Relaxed structures: GaN/In0.0625Al0.1875Ga0.75N on In0.0625Al0.9375N(0001)

Each layer is strained to the substrate's lattice, and an alloy is one quasirandom cell.

Bulk In0.0625Al0.1875Ga0.75N, strained in its (0001) plane (3 Al, 12 Ga, 1 In and 16 N atoms), relaxed in r2SCAN+rVV10:
32
Lattice="6.258 0 0 -3.129 5.4196 0 0 0 10.4609" pbc="T T T"
N 1.69 0.87 0.602
N 4.569 0.873 0.614
N -0.003 3.725 0.574
N 3.131 3.575 0.669
Al 3.127 1.799 1.303
Ga -1.56 4.523 1.314
Ga 1.558 4.52 1.312
In 0.004 1.809 1.35
N 3.126 1.843 3.222
N -1.594 4.5 3.277
N 1.594 4.497 3.283
N 0.003 1.81 3.447
Al 3.132 3.607 3.909
Ga 1.591 0.893 3.972
Ga 4.668 0.896 3.961
Ga -0.002 3.639 3.986
N 3.166 3.63 5.814
N 1.576 0.86 5.917
N 4.683 0.898 5.896
N -0.032 3.641 5.929
Ga 0.001 1.803 6.544
Ga 3.128 1.823 6.539
Al -1.579 4.509 6.53
Ga 1.583 4.507 6.537
N -1.584 4.509 8.417
N -0.002 1.801 8.502
N 3.128 1.819 8.472
N 1.58 4.51 8.476
Ga 1.579 0.886 9.128
Ga 4.676 0.894 9.14
Ga -0.009 3.632 9.111
Ga 3.135 3.612 9.167

A superlattice of the two layers (5 Al, 41 Ga, 2 In and 48 N atoms), relaxed in r2SCAN:
96
Lattice="6.258 0 0 -3.129 5.4196 0 0 0 31.3634" pbc="T T T"
N 3.126 3.608 0.575
N 1.575 0.898 0.669
N 4.678 0.898 0.668
N -0.003 3.625 0.677
Ga -0.003 1.805 1.304
Ga 3.126 1.819 1.324
Ga -1.581 4.509 1.317
Ga 1.575 4.509 1.317
N -0.003 1.804 3.253
N 3.127 1.811 3.264
N -1.573 4.512 3.26
N 1.568 4.512 3.26
Ga 1.56 0.902 3.921
Ga 4.693 0.902 3.921
Ga -0.003 3.61 3.918
Ga 3.126 3.612 3.939
N 1.563 0.9 5.867
N 4.692 0.9 5.867
N -0.002 3.61 5.865
N 3.127 3.611 5.878
Ga -0.002 1.804 6.533
Ga 3.127 1.801 6.535
Ga -1.564 4.514 6.536
Ga 1.56 4.514 6.536
N 0 1.804 8.477
N 3.129 1.801 8.479
N -1.562 4.514 8.479
N 1.562 4.514 8.479
Ga 1.563 0.901 9.145
Ga 4.695 0.901 9.145
Ga 0 3.609 9.148
Ga 3.129 3.61 9.137
N 1.564 0.902 11.09
N 4.698 0.901 11.089
N 0.002 3.608 11.094
N 3.131 3.611 11.077
Ga 3.131 1.808 11.746
Ga 0.002 1.802 11.766
Ga -1.568 4.512 11.75
Ga 1.572 4.513 11.75
N 0.002 1.802 13.723
N 3.132 1.813 13.683
N -1.572 4.512 13.692
N 1.578 4.513 13.691
Ga 0.003 3.628 14.346
Ga 1.585 0.895 14.359
Ga 4.678 0.895 14.362
Ga 3.132 3.607 14.383
N 1.694 0.874 16.291
N 4.572 0.873 16.296
N 3.132 3.574 16.348
N 0.004 3.723 16.267
In 0.005 1.807 17.036
Al 3.132 1.801 16.987
Ga -1.557 4.523 16.992
Ga 1.564 4.521 16.997
N 3.129 1.846 18.904
N -1.592 4.502 18.955
N 1.597 4.5 18.965
N 0.006 1.812 19.131
Ga 4.67 0.899 19.643
Al 3.135 3.61 19.588
Ga 1.593 0.895 19.653
Ga 0 3.642 19.665
N 3.168 3.633 21.491
N 1.577 0.863 21.595
N 4.685 0.901 21.576
N -0.031 3.644 21.607
Ga 0.003 1.806 22.221
Ga 3.13 1.827 22.216
Al -1.577 4.512 22.205
Ga 1.584 4.509 22.214
N 3.127 1.823 24.146
N -1.584 4.512 24.091
N -0.001 1.804 24.178
N 1.579 4.512 24.151
Ga 1.579 0.889 24.802
Ga 4.675 0.898 24.812
Ga -0.01 3.635 24.785
Ga 3.135 3.616 24.84
N 1.688 0.872 26.736
N 4.567 0.875 26.744
N -0.006 3.727 26.708
N 3.129 3.577 26.8
Al 3.126 1.801 27.432
Ga -1.563 4.524 27.447
Ga 1.557 4.523 27.44
In 0.001 1.811 27.48
N 3.126 1.844 29.348
N -1.598 4.501 29.411
N 1.592 4.5 29.407
N -0.002 1.81 29.574
Al 3.126 3.607 30.037
Ga 1.589 0.898 30.095
Ga 4.663 0.897 30.093
Ga -0.003 3.64 30.106

A superlattice of the two layers (5 Al, 42 Ga, 1 In and 48 N atoms), relaxed in r2SCAN:
96
Lattice="6.258 0 0 -3.129 5.4196 0 0 0 31.3634" pbc="T T T"
N -0.004 1.807 0.643
N -1.576 4.514 0.588
N 1.566 4.514 0.649
N 3.125 1.813 0.653
Ga 1.559 0.895 1.298
Ga 4.691 0.904 1.31
Ga -0.012 3.617 1.296
Ga 3.132 3.618 1.316
N 1.561 0.898 3.249
N -0.007 3.613 3.248
N 4.689 0.901 3.257
N 3.128 3.613 3.26
Ga -0.003 1.805 3.919
Ga 3.124 1.803 3.922
Ga -1.567 4.515 3.928
Ga 1.559 4.514 3.922
N -0.002 1.802 5.869
N 3.125 1.801 5.871
N -1.567 4.512 5.875
N 1.561 4.511 5.871
Ga 1.561 0.899 6.542
Ga 4.691 0.898 6.54
Ga -0.002 3.607 6.543
Ga 3.126 3.608 6.541
N 1.563 0.897 8.49
N 4.693 0.897 8.488
N -0.001 3.606 8.49
N 3.128 3.606 8.49
Ga -0.002 1.8 9.161
Ga 3.128 1.799 9.158
Ga -1.566 4.51 9.158
Ga 1.563 4.51 9.158
N 0 1.8 11.11
N 3.13 1.799 11.106
N -1.563 4.51 11.106
N 1.565 4.511 11.106
Ga 1.566 0.897 11.776
Ga 4.694 0.896 11.779
Ga 0.001 3.608 11.776
Ga 3.13 3.607 11.772
N 1.569 0.898 13.725
N 4.694 0.898 13.73
N 0.003 3.612 13.725
N 3.131 3.609 13.717
Ga 0.004 1.804 14.389
Ga 3.13 1.806 14.397
Ga -1.564 4.511 14.394
Ga 1.57 4.509 14.398
N 0.006 1.807 16.334
N -1.595 4.495 16.344
N 3.13 1.845 16.353
N 1.601 4.492 16.353
Ga 1.569 0.898 17.001
Ga 4.697 0.902 16.99
Ga 0 3.614 17.004
Al 3.136 3.614 16.988
N 4.7 0.906 18.93
N 3.17 3.636 18.881
N 1.568 0.867 18.952
N -0.029 3.633 18.957
Ga 0.005 1.807 19.605
Ga 3.133 1.822 19.573
Al -1.571 4.514 19.57
Ga 1.581 4.512 19.578
N 3.132 1.822 21.513
N -1.575 4.516 21.462
N 1.58 4.516 21.522
N 0.002 1.807 21.56
Ga 1.585 0.892 22.179
Ga 4.677 0.9 22.192
Ga -0.005 3.639 22.166
Ga 3.139 3.618 22.208
N 1.692 0.876 24.117
N 4.571 0.88 24.129
N -0.001 3.731 24.092
N 3.133 3.58 24.177
Al 3.129 1.806 24.818
Ga -1.56 4.529 24.829
Ga 1.562 4.526 24.827
In 0.006 1.815 24.869
N 3.125 1.85 26.741
N -1.596 4.505 26.796
N 1.595 4.502 26.802
N 0.002 1.816 26.968
Al 3.131 3.613 27.435
Ga 1.591 0.899 27.494
Ga 4.666 0.902 27.481
Ga -0.003 3.646 27.504
N 3.164 3.634 29.347
N 1.575 0.864 29.441
N 4.679 0.902 29.419
N -0.035 3.648 29.448
Ga -0.001 1.81 30.057
Ga 3.126 1.823 30.074
Al -1.577 4.514 30.058
Ga 1.575 4.513 30.068
